Relaxed point defects in Zn2GeO4 (P4122)

Each is one defect in a periodic cell, named by the atoms that it adds and removes. Nearby atoms may have rearranged, and its site needn't be the most stable one. Unless it was free, the lattice is the bulk crystal's, which may come from another functional.

One O vacancy (Ge16O63Zn32), relaxed in r2SCAN:
111
Lattice="5.9347 5.9347 -8.2559 5.9347 -5.9347 -8.2559 -5.9347 -5.9347 -8.2559" pbc="T T T"
Zn 4.511 -5.93 -22.706
Ge 2.972 -7.405 -20.644
O 4.331 -6.127 -20.617
Zn 4.448 -4.443 -19.614
O 2.859 -7.539 -18.745
O 2.855 -1.606 -18.737
O 6.131 -4.325 -18.609
Ge 1.477 -2.972 -18.558
Ge 7.409 -2.966 -18.583
O 6.129 -1.609 -18.557
O 2.865 -4.331 -18.409
Zn 4.447 -1.491 -17.541
Zn 10.367 -1.49 -17.525
O 1.615 -8.999 -16.673
O 1.615 -3.078 -16.662
O 7.539 -3.079 -16.676
Zn 0.012 -10.421 -16.506
O 4.333 -5.756 -16.526
O 1.607 -5.74 -16.487
Ge 2.969 -4.471 -16.501
Zn 5.934 -4.49 -16.522
O 4.336 -3.084 -16.352
Zn 1.484 -7.421 -15.474
Zn 1.502 -1.484 -15.476
Zn 7.428 -1.488 -15.482
O 3.086 -4.335 -14.605
O -0.212 -7.533 -14.471
Zn 4.525 -5.981 -14.459
O -0.19 -1.61 -14.482
O 5.746 -1.613 -14.477
O -0.181 -10.249 -14.416
Ge -1.474 -8.902 -14.45
Zn -1.464 -5.935 -14.448
O 5.736 -4.352 -14.42
O -0.198 -4.331 -14.419
Ge -1.469 -2.968 -14.448
Ge 4.468 -2.97 -14.448
Zn 4.506 0.037 -14.44
O 3.068 -7.485 -14.29
O 3.09 -1.602 -14.292
O 9.015 -1.605 -14.29
Zn 1.544 1.507 -13.456
Zn 1.493 -4.442 -13.419
Zn 7.452 1.483 -13.41
O -1.62 -8.79 -12.548
O -1.603 -2.856 -12.547
O 4.337 -2.854 -12.546
Zn -0.01 -7.366 -12.383
Ge 2.964 -7.405 -12.402
O -1.636 -6.127 -12.362
O 1.607 -6.123 -12.404
O 4.341 -6.12 -12.379
Ge 2.975 -1.46 -12.392
Zn 0.013 -1.43 -12.399
Zn 5.94 -1.44 -12.389
O 1.622 -0.18 -12.431
O 4.338 -0.183 -12.361
O 7.549 -0.195 -12.408
O 1.618 -8.792 -12.231
O 1.616 -2.851 -12.232
O 7.543 -2.862 -12.225
O 7.521 3.076 -12.214
Zn -1.491 -4.44 -11.351
Zn 4.454 -4.434 -11.353
Zn 4.447 1.507 -11.364
O 2.866 -7.539 -10.488
O 2.863 -1.596 -10.489
O 0.204 -4.324 -10.364
Zn 1.451 -5.933 -10.327
O 6.135 -4.33 -10.344
Ge 1.475 -2.959 -10.327
Ge 7.409 -2.968 -10.32
O 0.203 -1.598 -10.314
O 6.129 -1.61 -10.295
Zn 1.448 0.004 -10.33
Zn 7.373 -0.001 -10.319
O 6.128 1.612 -10.339
O 6.137 4.332 -10.253
O -3.078 -4.332 -10.16
O 2.866 -4.316 -10.16
O 2.857 1.601 -10.158
Zn -1.483 -1.484 -9.321
Zn 4.442 -1.489 -9.29
O 1.604 -3.063 -8.416
O -1.598 -5.744 -8.284
O 4.335 -5.733 -8.285
Zn 0.009 -4.512 -8.28
Ge 2.974 -4.457 -8.259
O 4.318 0.191 -8.28
Zn 5.93 1.436 -8.251
Ge 2.957 1.461 -8.25
O -4.309 -5.723 -8.204
O 1.624 -5.743 -8.242
Ge -2.944 -4.442 -8.237
O -1.573 -3.075 -8.159
O 1.59 0.177 -8.214
O 4.332 -3.072 -8.095
O 4.323 2.852 -8.092
Zn 1.368 -1.503 -7.173
O -2.789 -4.268 -6.36
O 3.09 -4.334 -6.355
O 3.068 1.605 -6.349
O -0.135 -4.322 -6.185
Ge -1.301 -2.842 -6.247
O 3.028 -1.617 -6.035
Zn 1.485 1.486 -5.155
O -1.566 -2.818 -4.283
O 1.565 -0.218 -4.169
Ge 2.948 -1.476 -4.135
Zn -0.03 -1.447 -4.033
Zn 1.463 0.005 -2.037
